Relaxed crystal structures

MgAu2GeSe4 (I-4), relaxed in r2SCAN+rVV10:
{"group": "I-4", "cell": {"a": 5.883, "c": 11.577}, "sites": [["Au", "2a", 0, 0, 0], ["Au", "2c", 0, 0.5, 0.25], ["Mg", "2b", 0, 0, 0.5], ["Ge", "2d", 0, 0.5, 0.75], ["Se", "8g", 0.2334, 0.2644, 0.6304]]}
